Relaxed surfaces of CuAsTeSe (Pnma)

Miller indices refer to the conventional cell with roughly a = 6.4 Å, b = 3.9 Å, c = 15.1 Å. A slab's termination, or an adsorbate's site, needn't be the most stable one. Unless it was free, the lattice is the bulk crystal's, which may come from another functional.

A (001) slab (4 As, 4 Cu, 4 Se and 4 Te atoms), relaxed in r2SCAN:
16
Lattice="3.9731 0 0 0 6.5327 0 0 0 27.345" pbc="T T F"
Te 2.98 3.942 7.279
Se 0.993 0.596 7.877
Cu 2.98 1.697 8.465
As 0.993 4.93 8.813
As 2.98 1.602 10.833
Se 2.98 5.795 11.33
Cu 0.993 5.062 12.417
Te 0.993 2.53 12.471
Cu 0.993 1.796 14.928
Te 0.993 5.796 14.874
Se 2.98 2.528 16.015
As 2.98 4.868 16.512
As 0.993 1.663 18.532
Cu 2.98 4.963 18.88
Se 0.993 3.862 19.468
Te 2.98 0.675 20.066
